Relaxed surfaces of Hf6B14Ta2PbSn (P3m1)

Miller indices refer to the conventional cell with roughly a = 3.1 Å, c = 31.9 Å. A slab's termination, or an adsorbate's site, needn't be the most stable one. Unless it was free, the lattice is the bulk crystal's, which may come from another functional.

A (0001) slab (14 B, 6 Hf, 1 Pb, 1 Sn and 2 Ta atoms), relaxed in r2SCAN with the first 18 atoms held:
24
Lattice="3.1491 0 0 -1.5746 2.7272 0 0 0 43.8775" pbc="T T F"
Ta 0 0 13.307
B 1.575 0.909 14.937
B 0 1.818 14.938
Hf 0 0 16.649
B 1.575 0.909 18.396
B 0 1.818 18.396
Hf 0 0 20.127
B 1.575 0.909 21.867
B 0 1.818 21.867
Hf 0 0 23.607
B 1.575 0.909 25.338
B 0 1.818 25.337
Hf 0 0 27.085
B 1.575 0.909 28.798
B 0 1.818 28.796
Ta 0 0 30.428
B 1.575 0.909 32.076
B 0 1.818 32.075
Sn 1.575 0.909 7.415
Hf 0 0 10.023
B 1.575 0.909 11.667
B 0 1.818 11.659
Hf 0 0 33.711
Pb 1.575 0.909 36.419

A (01-15) slab (70 B, 30 Hf, 5 Pb, 5 Sn and 10 Ta atoms), relaxed in r2SCAN with the first 41 atoms held:
120
Lattice="3.1491 0 0 -1.5746 34.9405 0 0 0 27.4363" pbc="T T F"
B 1.575 4.999 11.558
Pb 1.575 28.286 11.561
B 0 20.243 12.008
B 1.575 12.797 12.202
Ta 1.575 22.099 12.209
B 0 5.353 12.396
Hf 0 14.754 12.36
B 0 23.97 12.403
B 1.575 16.702 12.522
Hf 0 0.11 12.643
Hf 1.575 7.283 12.565
B 0 9.247 12.72
B 1.575 1.978 12.839
Sn 0 32.381 12.787
B 1.575 24.326 13.24
B 0 17.058 13.359
Hf 0 26.19 13.437
Hf 1.575 19.021 13.514
B 1.575 9.601 13.557
B 0 2.338 13.674
Hf 0 11.55 13.718
B 0 20.95 13.683
Ta 1.575 4.207 13.869
B 1.575 13.506 13.876
B 0 6.063 14.069
Pb 0 29.35 14.072
B 1.575 21.307 14.519
B 0 13.862 14.713
Ta 0 23.163 14.72
B 1.575 6.417 14.907
Hf 1.575 15.818 14.871
B 1.575 25.034 14.914
B 0 17.766 15.033
Hf 0 8.347 15.076
Hf 1.575 1.175 15.154
B 1.575 10.311 15.231
Sn 1.575 33.446 15.298
B 0 3.042 15.35
B 0 25.39 15.751
B 1.575 18.122 15.87
Hf 1.575 27.254 15.948
Sn 0 30.37 7.355
Hf 1.575 33.118 7.532
Hf 1.575 5.262 7.607
B 0 7.025 7.811
B 1.575 14.777 7.785
B 0 34.853 7.863
B 0 14.976 8.237
B 1.575 22.136 8.407
Hf 0 23.784 8.361
Pb 0 26.844 8.449
B 0 0.372 8.47
B 1.575 7.489 8.461
Hf 1.575 17.026 8.533
Hf 0 9.426 8.72
B 0 18.827 8.754
Ta 1.575 2.073 8.98
B 0 3.93 9.016
B 1.575 11.255 8.953
B 1.575 19.248 9.393
B 0 11.684 9.646
Ta 0 21.06 9.713
Hf 1.575 13.631 9.829
B 1.575 4.322 9.855
B 0 15.663 9.983
B 1.575 22.905 9.962
Sn 1.575 31.226 9.985
Hf 0 6.222 10.088
Hf 0 33.961 10.131
B 1.575 8.199 10.202
B 0 0.915 10.346
B 1.575 16.012 10.822
B 0 23.285 10.76
Hf 1.575 25.149 10.886
B 0 8.548 11.032
Hf 0 17.952 11.051
B 1.575 1.27 11.163
Hf 1.575 10.477 11.249
B 1.575 19.896 11.177
Ta 0 3.14 11.354
B 0 12.425 11.37
Hf 0 20.063 16.048
B 0 10.674 16.068
B 1.575 3.385 16.193
Hf 1.575 12.624 16.188
B 1.575 21.984 16.211
Ta 0 5.238 16.31
B 0 14.555 16.399
B 1.575 7.118 16.586
B 0 22.348 17.03
Pb 1.575 30.49 17.014
B 1.575 14.902 17.233
Ta 1.575 24.192 17.186
Hf 0 16.885 17.344
B 0 7.478 17.414
B 0 26.061 17.397
Hf 1.575 9.458 17.629
B 1.575 18.8 17.577
Hf 0 2.25 17.664
B 0 11.408 17.794
B 1.575 4.015 18.056
Sn 0 34.64 18.107
B 1.575 26.395 18.201
B 0 19.167 18.405
B 1.575 11.847 18.491
Hf 1.575 21.163 18.507
B 0 4.507 18.596
Ta 1.575 6.245 18.726
Hf 0 13.665 18.717
Hf 0 28.164 18.728
B 0 22.961 18.921
B 1.575 15.611 18.967
B 0 8.098 19.18
B 1.575 23.461 19.465
B 0 16.07 19.624
Ta 0 25.24 19.592
Pb 0 31.902 19.569
B 1.575 8.295 19.652
Hf 1.575 17.829 19.815
B 1.575 26.891 19.867

A (10-15) slab (70 B, 30 Hf, 5 Pb, 5 Sn and 10 Ta atoms), relaxed in r2SCAN with the first 41 atoms held:
120
Lattice="3.1491 0 0 1.5746 34.9405 0 0 0 27.4362" pbc="T T F"
Hf 3.149 19.803 11.488
B 3.149 10.671 11.566
B 1.575 17.939 11.685
Pb 1.575 22.609 11.69
B 3.149 30.538 12.088
B 3.149 2.86 12.205
Hf 1.575 28.665 12.282
Hf 1.575 0.897 12.36
B 1.575 10.317 12.403
B 3.149 17.585 12.522
B 1.575 33.908 12.529
Hf 3.149 8.368 12.565
B 1.575 6.411 12.722
Ta 1.575 15.713 12.716
B 3.149 13.855 12.916
Sn 1.575 25.64 12.974
B 3.149 33.553 13.366
B 3.149 6.056 13.56
Ta 1.575 31.697 13.567
Hf 1.575 4.099 13.717
B 1.575 13.502 13.753
B 3.149 29.823 13.76
B 3.149 2.151 13.879
Hf 3.149 11.57 13.922
Hf 1.575 18.739 13.999
B 1.575 9.606 14.077
B 3.149 16.874 14.195
Pb 3.149 21.545 14.201
B 1.575 29.474 14.599
B 1.575 1.796 14.716
Hf 3.149 27.6 14.793
B 3.149 9.252 14.914
Hf 1.575 34.773 14.871
B 1.575 16.521 15.033
B 3.149 32.844 15.04
Hf 1.575 7.304 15.076
B 3.149 5.346 15.233
Ta 3.149 14.648 15.227
B 1.575 12.79 15.427
Sn 3.149 24.576 15.485
B 1.575 32.488 15.877
Hf 3.149 10.38 7.618
B 3.149 19.471 7.592
Sn 1.575 27.91 7.705
B 3.149 0.854 7.778
B 1.575 8.622 7.812
Ta 1.575 17.819 7.85
B 3.149 16.034 7.97
B 1.575 0.662 8.25
B 3.149 8.164 8.471
B 1.575 15.529 8.516
Hf 1.575 6.218 8.719
Ta 1.575 33.756 8.707
Hf 1.575 20.764 8.752
Pb 3.149 23.742 8.835
B 3.149 32.024 8.848
B 3.149 4.403 8.947
Hf 3.149 13.722 8.927
B 1.575 11.722 9.027
B 3.149 18.972 9.248
B 1.575 31.554 9.428
B 1.575 3.962 9.643
Hf 3.149 29.761 9.715
Hf 3.149 2.013 9.808
B 3.149 11.355 9.857
B 1.575 0.039 10.023
B 1.575 18.612 10.045
Hf 1.575 9.437 10.091
B 3.149 7.455 10.203
Ta 3.149 16.747 10.253
Sn 3.149 26.715 10.252
B 1.575 14.902 10.401
B 1.575 34.616 10.852
B 1.575 7.106 11.037
Ta 3.149 32.743 11.13
Hf 3.149 5.176 11.248
B 3.149 14.538 11.226
B 1.575 30.871 11.235
B 1.575 3.226 11.368
Hf 1.575 12.616 11.387
B 1.575 4.974 16.065
Ta 3.149 30.638 16.08
Hf 3.149 3.026 16.187
B 3.149 12.44 16.256
B 1.575 28.76 16.273
B 1.575 1.1 16.404
Hf 1.575 10.498 16.383
B 3.149 8.558 16.614
Hf 3.149 17.677 16.565
B 1.575 15.824 16.683
Pb 1.575 20.435 17.137
B 3.149 28.425 17.091
B 3.149 0.75 17.234
Hf 1.575 26.517 17.315
Hf 3.149 33.716 17.346
B 1.575 8.208 17.453
B 3.149 15.432 17.473
Hf 3.149 6.179 17.607
B 1.575 31.822 17.577
Ta 1.575 13.588 17.713
B 1.575 4.233 17.789
B 3.149 11.786 18.041
B 3.149 31.431 18.412
B 3.149 3.804 18.482
Ta 1.575 29.586 18.451
Sn 1.575 23.53 18.56
Hf 1.575 1.976 18.716
B 1.575 11.366 18.679
Hf 3.149 9.567 18.904
B 3.149 27.87 18.917
B 3.149 0.04 18.977
B 3.149 14.646 19.021
Hf 1.575 16.304 19.087
B 1.575 7.52 19.199
B 1.575 27.462 19.563
B 3.149 34.519 19.626
B 3.149 7.322 19.651
Pb 3.149 18.967 19.774
Hf 1.575 32.754 19.827
Hf 3.149 25.734 19.898

A (01-15) slab (70 B, 30 Hf, 5 Pb, 5 Sn and 10 Ta atoms), relaxed in r2SCAN with the first 41 atoms held:
120
Lattice="3.1491 0 0 -1.5746 34.9405 0 0 0 27.4383" pbc="T T F"
Hf 0 2.239 11.492
B 0 11.375 11.568
Sn 0 34.51 11.636
B 1.575 4.107 11.687
B 1.575 26.455 12.088
B 0 19.186 12.207
Hf 0 28.318 12.286
B 1.575 11.73 12.405
Hf 1.575 21.149 12.362
B 0 4.467 12.522
B 0 23.079 12.532
Hf 0 13.679 12.567
Ta 1.575 6.336 12.717
B 1.575 15.635 12.725
B 0 8.192 12.918
Pb 0 31.479 12.921
B 1.575 23.436 13.368
B 0 15.99 13.562
Ta 0 25.292 13.568
Hf 1.575 17.947 13.72
B 1.575 8.546 13.755
B 1.575 27.163 13.763
Hf 0 10.476 13.924
B 0 19.895 13.881
Hf 1.575 3.303 14.003
Sn 0 0.634 14.147
B 1.575 12.44 14.079
B 0 5.171 14.198
B 0 27.519 14.599
B 1.575 20.251 14.718
Hf 1.575 29.383 14.797
B 0 12.794 14.916
Hf 0 22.214 14.873
B 1.575 5.531 15.033
B 1.575 24.144 15.043
Hf 1.575 14.743 15.078
Ta 0 7.4 15.228
B 0 16.7 15.236
B 1.575 9.256 15.429
Pb 1.575 32.543 15.432
B 0 24.5 15.879
Pb 0 28.781 7.378
B 0 2.598 7.583
Hf 0 11.668 7.621
Ta 1.575 4.244 7.85
B 1.575 13.426 7.814
B 0 21.187 7.782
B 0 6.025 7.973
B 1.575 21.382 8.253
B 1.575 6.529 8.521
B 0 13.884 8.473
Hf 1.575 1.294 8.729
Hf 1.575 15.829 8.722
Ta 0 23.229 8.71
B 1.575 24.961 8.85
Hf 0 8.33 8.931
B 1.575 10.329 9.03
B 0 17.644 8.95
Sn 1.575 33.489 9.05
B 0 3.083 9.245
B 0 25.431 9.43
B 1.575 18.084 9.647
Hf 1.575 27.217 9.722
Hf 0 20.033 9.811
B 0 10.695 9.86
B 1.575 3.443 10.044
B 1.575 22.007 10.026
Pb 1.575 30.329 10.039
Hf 1.575 12.611 10.094
B 0 14.592 10.205
Ta 0 5.307 10.255
B 1.575 7.148 10.404
B 0 22.37 10.855
B 1.575 14.941 11.04
Ta 1.575 24.242 11.133
B 0 7.514 11.228
B 0 26.114 11.237
Hf 0 16.871 11.251
Hf 1.575 9.433 11.391
B 1.575 18.82 11.37
B 1.575 17.071 16.068
Ta 1.575 26.351 16.08
Hf 0 19.02 16.189
B 0 9.606 16.26
B 0 28.232 16.275
Hf 1.575 11.548 16.386
B 1.575 20.946 16.406
Hf 0 4.371 16.553
B 0 13.487 16.616
B 1.575 6.224 16.683
Sn 1.575 1.698 16.963
B 1.575 28.565 17.094
B 0 21.296 17.235
Hf 1.575 23.269 17.348
Hf 0 30.477 17.337
B 0 6.612 17.474
B 1.575 13.837 17.455
Hf 0 15.867 17.61
B 0 25.163 17.578
Ta 1.575 8.453 17.721
B 1.575 17.813 17.791
B 0 10.26 18.041
B 1.575 25.555 18.413
Ta 0 27.399 18.449
B 0 18.241 18.485
B 1.575 10.679 18.682
Hf 1.575 20.069 18.718
Pb 0 33.631 18.651
Hf 0 12.479 18.906
B 1.575 29.102 18.935
B 0 7.386 19.025
B 0 22.005 18.978
Hf 1.575 5.723 19.084
B 1.575 14.525 19.2
Sn 0 3.095 19.522
B 1.575 22.467 19.627
B 0 29.512 19.577
B 0 14.723 19.654
Hf 0 24.23 19.828
Hf 1.575 31.232 19.912

A (10-15) slab (70 B, 30 Hf, 5 Pb, 5 Sn and 10 Ta atoms), relaxed in r2SCAN with the first 41 atoms held:
120
Lattice="3.1491 0 0 1.5746 34.9405 0 0 0 27.4358" pbc="T T F"
B 1.575 17.048 11.559
Sn 3.149 28.834 11.618
B 3.149 1.805 12.009
B 1.575 9.25 12.203
Ta 3.149 34.89 12.21
Hf 3.149 7.292 12.36
B 3.149 16.695 12.397
B 1.575 33.016 12.403
B 1.575 5.344 12.522
Hf 1.575 14.763 12.565
Hf 3.149 21.932 12.642
B 3.149 12.799 12.72
B 1.575 20.067 12.839
Pb 1.575 24.738 12.844
B 3.149 32.667 13.242
B 3.149 4.989 13.359
Hf 1.575 30.793 13.436
Hf 1.575 3.026 13.514
B 1.575 12.446 13.557
B 3.149 1.096 13.683
Hf 3.149 10.497 13.719
B 3.149 19.714 13.676
B 1.575 8.539 13.876
Ta 1.575 17.841 13.87
B 3.149 15.983 14.07
Sn 1.575 27.769 14.129
B 1.575 0.741 14.52
B 3.149 8.185 14.714
Ta 1.575 33.826 14.721
Hf 1.575 6.228 14.871
B 1.575 15.631 14.908
B 3.149 31.951 14.914
B 3.149 4.28 15.033
Hf 3.149 13.699 15.076
B 1.575 11.735 15.231
Hf 1.575 20.868 15.153
B 3.149 19.003 15.35
Pb 3.149 23.674 15.355
B 1.575 31.602 15.753
B 1.575 3.925 15.87
Hf 3.149 29.729 15.947
Pb 1.575 26.717 7.029
Hf 3.149 23.854 7.523
Hf 1.575 16.786 7.608
B 1.575 7.269 7.785
B 3.149 15.022 7.812
B 1.575 22.125 7.86
B 3.149 7.071 8.237
Hf 1.575 33.194 8.373
B 3.149 34.848 8.405
Hf 1.575 5.021 8.532
B 1.575 14.559 8.461
B 3.149 21.67 8.465
Sn 1.575 30.201 8.645
Hf 3.149 12.622 8.72
B 3.149 3.219 8.753
B 1.575 10.792 8.953
B 3.149 18.116 9.019
Ta 1.575 19.975 8.982
B 1.575 2.799 9.392
B 3.149 10.363 9.646
Ta 3.149 0.986 9.713
Hf 1.575 8.416 9.828
B 1.575 17.726 9.857
Pb 3.149 25.947 9.93
B 3.149 6.384 9.983
B 3.149 34.083 9.963
Hf 3.149 15.825 10.089
Hf 1.575 23.036 10.123
B 1.575 13.848 10.202
B 3.149 21.135 10.348
B 1.575 6.035 10.822
B 1.575 33.708 10.764
Hf 3.149 31.84 10.893
B 3.149 13.499 11.032
Hf 3.149 4.095 11.051
B 1.575 2.151 11.177
Hf 1.575 11.57 11.248
B 1.575 20.783 11.164
B 3.149 9.622 11.371
Ta 3.149 18.908 11.356
Hf 3.149 1.985 16.047
B 3.149 11.373 16.069
B 1.575 0.066 16.212
Hf 1.575 9.423 16.188
B 1.575 18.664 16.195
Ta 3.149 16.807 16.311
B 3.149 7.493 16.399
B 1.575 14.929 16.586
Sn 3.149 26.707 17.024
B 1.575 34.644 17.031
B 1.575 7.145 17.233
Ta 3.149 32.803 17.188
Hf 3.149 5.164 17.343
B 3.149 14.57 17.416
B 1.575 30.932 17.4
B 1.575 3.25 17.576
Hf 1.575 12.589 17.629
Hf 3.149 19.799 17.664
B 3.149 10.639 17.794
B 1.575 18.035 18.052
Pb 1.575 22.461 18.234
B 3.149 30.604 18.208
B 3.149 2.884 18.402
Hf 1.575 0.892 18.505
B 1.575 10.199 18.49
B 3.149 17.544 18.594
Hf 3.149 8.382 18.717
Ta 1.575 15.805 18.726
Hf 1.575 28.833 18.747
B 1.575 34.038 18.915
B 1.575 6.436 18.967
B 3.149 13.951 19.181
Sn 1.575 25.512 19.397
B 3.149 33.539 19.465
B 3.149 5.978 19.624
Ta 1.575 31.765 19.595
B 1.575 13.753 19.651
Hf 1.575 4.219 19.815
B 3.149 30.118 19.877

A (10-11) slab (56 B, 24 Hf, 4 Pb, 4 Sn and 8 Ta atoms), relaxed in r2SCAN with the first 45 atoms held:
96
Lattice="3.1491 0 0 1.5746 32.2851 0 0 0 28.631" pbc="T T F"
B 1.575 7.934 11.779
Sn 1.575 29.285 11.765
Ta 3.149 20 11.89
B 3.149 1.148 12.117
B 1.575 11.392 12.073
Hf 3.149 23.275 12.168
B 3.149 4.411 12.393
B 1.575 14.85 12.366
B 3.149 7.857 12.685
B 1.575 18.296 12.658
B 1.575 21.564 12.935
Hf 3.149 31.713 12.883
B 3.149 11.316 12.978
Ta 1.575 2.71 13.161
B 3.149 14.775 13.272
Hf 1.575 6.039 13.443
B 3.149 18.222 13.564
Hf 1.575 9.505 13.737
B 3.149 21.489 13.841
B 3.149 0.989 13.928
Hf 1.575 12.973 14.031
B 3.149 4.258 14.205
Pb 3.149 25.774 14.204
Hf 1.575 16.438 14.325
B 3.149 7.703 14.497
Sn 3.149 29.055 14.482
Ta 1.575 19.769 14.608
B 1.575 0.918 14.834
B 3.149 11.162 14.79
Hf 1.575 23.045 14.885
B 1.575 4.181 15.111
B 3.149 14.62 15.083
B 1.575 7.626 15.403
B 3.149 18.066 15.375
Hf 1.575 31.483 15.601
B 1.575 11.085 15.696
B 3.149 21.334 15.652
Ta 3.149 2.48 15.879
B 1.575 14.544 15.989
Hf 3.149 5.809 16.161
B 1.575 17.991 16.281
Hf 3.149 9.274 16.455
B 1.575 0.758 16.645
B 1.575 21.258 16.558
Hf 3.149 12.742 16.749
B 1.575 21.812 7.75
Pb 3.149 26.249 8.232
B 3.149 21.796 8.291
B 3.149 1.542 8.8
Hf 1.575 16.824 8.981
Sn 3.149 29.452 8.975
B 1.575 1.5 9.328
Ta 1.575 20.227 9.303
Hf 1.575 23.488 9.291
B 3.149 8.142 9.388
B 3.149 15.196 9.722
B 1.575 8.092 9.902
B 3.149 18.505 9.923
Hf 1.575 31.917 10.051
B 3.149 21.791 10.212
B 1.575 14.963 10.476
Ta 3.149 2.878 10.578
Hf 3.149 6.281 10.759
B 1.575 18.414 10.83
Hf 3.149 9.729 11.07
B 1.575 21.722 11.08
B 1.575 1.202 11.224
Pb 1.575 25.989 11.181
Hf 3.149 13.256 11.343
B 1.575 4.48 11.49
Hf 3.149 16.671 11.638
B 1.575 4.032 16.937
Hf 3.149 16.192 17.115
B 1.575 7.462 17.24
Ta 3.149 19.546 17.189
Pb 1.575 25.51 17.324
B 3.149 0.716 17.538
B 1.575 10.943 17.518
Hf 3.149 22.853 17.525
Sn 1.575 28.861 17.587
B 3.149 3.949 17.811
B 1.575 14.405 17.866
B 3.149 7.376 18.13
B 1.575 17.951 18.175
Hf 3.149 31.288 18.286
B 3.149 10.871 18.423
Ta 1.575 2.294 18.48
B 3.149 14.218 18.655
B 3.149 17.921 18.705
Hf 1.575 5.547 18.865
Hf 1.575 9.064 19.123
Hf 1.575 12.571 19.437
B 3.149 3.731 19.696
B 1.575 3.66 20.228
B 3.149 10.701 20.304
B 1.575 10.664 20.811

A (01-14) slab (56 B, 24 Hf, 4 Pb, 4 Sn and 8 Ta atoms), relaxed in r2SCAN with the first 37 atoms held:
96
Lattice="3.1491 0 0 0 33.9691 0 0 0 25.0771" pbc="T T F"
B 0 5.36 10.586
Hf 1.575 25.187 10.582
B 1.575 1.961 10.779
Hf 1.575 7.272 10.898
B 1.575 12.798 10.944
B 0 9.219 11.197
Hf 0 14.738 11.246
B 0 20.238 11.301
Pb 1.575 28.292 11.449
B 0 2.259 11.638
B 1.575 16.669 11.551
Ta 1.575 22.074 11.638
Ta 1.575 4.108 11.971
B 0 23.926 11.97
B 1.575 9.511 12.058
B 0 5.945 12.308
Hf 0 11.442 12.363
B 0 16.962 12.412
B 1.575 13.382 12.666
Hf 1.575 18.908 12.712
B 1.575 24.219 12.83
Hf 1.575 0.989 13.028
B 0 20.82 13.023
Sn 0 32.286 12.975
B 1.575 6.236 13.169
Hf 0 26.063 13.165
B 0 2.837 13.362
Hf 0 8.148 13.48
B 0 13.674 13.526
B 1.575 10.095 13.78
Hf 1.575 15.614 13.828
B 1.575 21.114 13.883
Pb 0 29.168 14.032
B 0 17.545 14.134
B 1.575 3.135 14.22
Ta 0 22.95 14.221
Ta 0 4.984 14.553
Sn 0 30.664 7.403
Hf 1.575 17.265 7.647
B 1.575 11.79 7.793
B 1.575 22.4 7.85
Hf 1.575 33.392 7.769
B 0 19.028 7.948
Hf 0 24.046 7.945
B 1.575 4.514 8.159
B 0 1.08 8.259
Hf 0 6.293 8.306
B 0 11.954 8.28
Pb 0 27.108 8.343
B 1.575 19.405 8.626
B 1.575 8.195 8.682
Hf 1.575 13.929 8.714
B 1.575 1.47 8.953
B 0 15.842 8.959
Ta 0 21.217 9.054
Ta 0 3.292 9.377
B 0 8.57 9.384
B 1.575 23.035 9.463
Hf 1.575 10.497 9.738
B 1.575 5.089 9.776
B 1.575 16.129 9.814
B 0 12.507 10.076
Sn 1.575 31.384 10.096
Hf 0 18.024 10.181
B 0 23.348 10.287
B 1.575 19.957 10.448
Hf 0 0.093 10.456
B 1.575 24.794 14.524
B 0 10.368 14.658
B 1.575 6.813 14.849
Hf 1.575 12.326 14.898
B 1.575 17.835 15.003
B 0 14.213 15.262
Hf 0 19.828 15.324
B 0 25.078 15.351
Hf 0 1.932 15.628
B 0 7.135 15.674
B 1.575 21.681 15.724
Sn 1.575 33.261 15.789
Hf 1.575 26.835 15.954
B 1.575 14.513 16.109
B 1.575 3.656 16.195
Hf 1.575 8.984 16.182
B 0 10.97 16.424
Hf 0 16.418 16.364
B 0 22.075 16.413
Ta 1.575 23.853 16.673
B 0 4.134 16.765
B 1.575 18.391 16.793
Pb 1.575 30.247 16.782
Ta 1.575 5.926 17
B 0 25.502 17.032
B 1.575 11.378 17.123
B 0 7.533 17.341
B 0 18.54 17.287
Hf 0 13.101 17.436

A (01-12) slab (56 B, 24 Hf, 4 Pb, 4 Sn and 8 Ta atoms), relaxed in r2SCAN with the first 50 atoms held:
96
Lattice="3.1491 0 0 0 32.6289 0 0 0 29.1641" pbc="T T F"
B 1.575 9.446 11.751
Sn 1.575 31.028 11.78
B 0 13.02 12.067
Hf 1.575 18.317 12.091
B 0 23.389 12.153
Hf 0 1.03 12.256
B 1.575 6.037 12.329
Pb 1.575 27.782 12.33
B 0 9.598 12.648
Hf 1.575 14.888 12.673
B 0 20.155 12.702
B 1.575 2.802 12.878
B 1.575 23.542 13.049
B 0 6.188 13.226
Hf 1.575 11.456 13.254
B 0 16.746 13.28
B 1.575 20.309 13.597
Hf 0 25.309 13.672
B 0 2.96 13.773
Hf 1.575 8.027 13.836
B 0 13.324 13.86
B 1.575 16.899 14.176
Ta 0 22.069 14.221
Ta 1.575 4.733 14.394
B 0 9.902 14.44
Sn 0 31.484 14.469
B 1.575 13.476 14.756
Hf 0 18.772 14.78
B 1.575 23.845 14.842
Hf 1.575 1.486 14.945
B 0 6.493 15.018
Pb 0 28.238 15.019
B 1.575 10.053 15.336
Hf 0 15.343 15.362
B 1.575 20.611 15.39
B 0 3.258 15.567
B 0 23.998 15.738
B 1.575 6.644 15.914
Hf 0 11.912 15.943
B 1.575 17.201 15.969
B 0 20.765 16.286
Hf 1.575 25.765 16.361
B 1.575 3.416 16.462
Hf 0 8.483 16.525
B 1.575 13.78 16.549
B 0 17.354 16.865
Ta 1.575 22.525 16.91
Ta 0 5.189 17.083
B 1.575 10.358 17.129
Sn 1.575 31.94 17.158
B 1.575 2.095 7.77
B 0 2.166 8.301
Hf 1.575 7.193 8.547
Sn 0 30.517 9.031
B 0 8.886 9.144
Ta 1.575 3.829 9.167
Pb 0 27.306 9.372
Hf 1.575 0.539 9.451
B 0 5.594 9.634
B 1.575 22.867 9.778
B 1.575 9.177 9.879
Hf 0 14.495 10.088
B 0 2.352 10.195
B 0 22.961 10.301
B 1.575 5.769 10.525
Hf 0 10.96 10.598
B 1.575 16.201 10.645
Hf 1.575 24.865 10.886
B 1.575 2.499 11.057
Hf 0 7.573 11.178
B 1.575 12.868 11.166
B 0 16.509 11.385
Ta 0 4.29 11.743
Ta 1.575 21.68 11.661
Hf 1.575 19.232 17.431
B 0 13.91 17.457
B 0 24.295 17.542
Hf 0 1.885 17.562
B 1.575 6.887 17.802
B 0 10.572 17.935
Hf 1.575 15.841 18.09
B 0 21.051 18.089
Pb 1.575 28.713 18.162
B 0 6.994 18.337
B 1.575 24.422 18.431
Hf 1.575 12.246 18.588
B 0 17.674 18.719
B 1.575 21.199 18.958
Hf 0 26.2 18.995
B 0 14.176 19.33
B 1.575 17.927 19.475
Ta 0 22.906 19.478
B 1.575 14.269 19.817
Hf 0 19.649 20.135
B 1.575 21.588 20.835
B 0 21.676 21.343

A (01-11) slab (56 B, 24 Hf, 4 Pb, 4 Sn and 8 Ta atoms), relaxed in r2SCAN with the first 45 atoms held:
96
Lattice="3.1491 0 0 -1.5746 32.2851 0 0 0 28.6308" pbc="T T F"
B 1.575 15.926 11.779
Pb 0 27.003 11.753
Ta 0 3.862 11.89
B 1.575 12.467 12.073
B 0 22.717 12.116
Hf 0 0.58 12.168
B 1.575 9.009 12.366
B 0 19.451 12.393
B 1.575 5.564 12.658
B 0 16.003 12.685
B 1.575 2.294 12.935
Hf 1.575 24.427 12.883
B 0 12.544 12.978
Ta 1.575 21.152 13.161
B 0 9.085 13.272
Hf 1.575 17.82 13.443
B 0 5.64 13.564
Hf 1.575 14.355 13.737
B 0 2.377 13.84
B 0 22.87 13.928
Hf 1.575 10.887 14.031
B 0 19.602 14.205
Sn 1.575 30.514 14.192
Hf 1.575 7.421 14.325
B 0 16.156 14.497
Pb 1.575 27.233 14.47
Ta 1.575 4.092 14.607
B 0 12.698 14.79
B 1.575 22.948 14.833
Hf 1.575 0.811 14.885
B 0 9.239 15.083
B 1.575 19.681 15.11
B 0 5.794 15.375
B 1.575 16.234 15.403
Hf 0 24.657 15.601
B 0 2.524 15.652
B 1.575 12.775 15.696
Ta 0 21.382 15.878
B 1.575 9.316 15.989
Hf 0 18.051 16.161
B 1.575 5.87 16.281
Hf 0 14.585 16.455
B 1.575 2.607 16.558
B 1.575 23.1 16.645
Hf 0 11.118 16.749
B 1.575 2.043 7.751
B 0 2.067 8.289
Sn 1.575 30.025 8.544
B 0 22.318 8.806
Pb 1.575 26.769 8.764
Hf 1.575 7.034 8.98
Hf 1.575 0.352 9.286
Ta 1.575 3.633 9.305
B 1.575 22.363 9.335
B 0 8.665 9.721
B 0 5.356 9.924
Hf 0 24.218 10.069
B 0 2.069 10.21
B 1.575 8.896 10.477
Ta 0 20.975 10.575
B 1.575 5.448 10.831
Hf 0 17.568 10.803
B 1.575 2.141 11.08
Hf 0 14.139 11.115
B 1.575 22.652 11.228
Hf 0 10.61 11.331
Sn 0 30.3 11.294
B 1.575 19.353 11.473
Hf 0 7.189 11.638
B 1.575 19.846 16.938
Hf 0 7.658 17.104
Ta 0 4.313 17.191
B 1.575 16.4 17.245
Sn 0 30.802 17.221
B 1.575 12.889 17.527
B 0 23.167 17.529
Hf 0 1.039 17.553
Pb 0 27.465 17.659
B 1.575 9.438 17.844
B 0 19.937 17.809
B 0 16.484 18.142
B 1.575 5.913 18.17
Hf 1.575 24.885 18.26
B 0 12.955 18.432
Ta 1.575 21.612 18.465
B 0 9.616 18.64
B 0 5.937 18.702
Hf 1.575 18.348 18.917
Hf 1.575 14.777 19.181
Hf 1.575 11.224 19.427
B 0 20.243 19.703
B 0 16.64 20.017
B 1.575 20.293 20.243
B 0 13.056 20.32
B 1.575 16.675 20.542
B 1.575 13.124 20.826
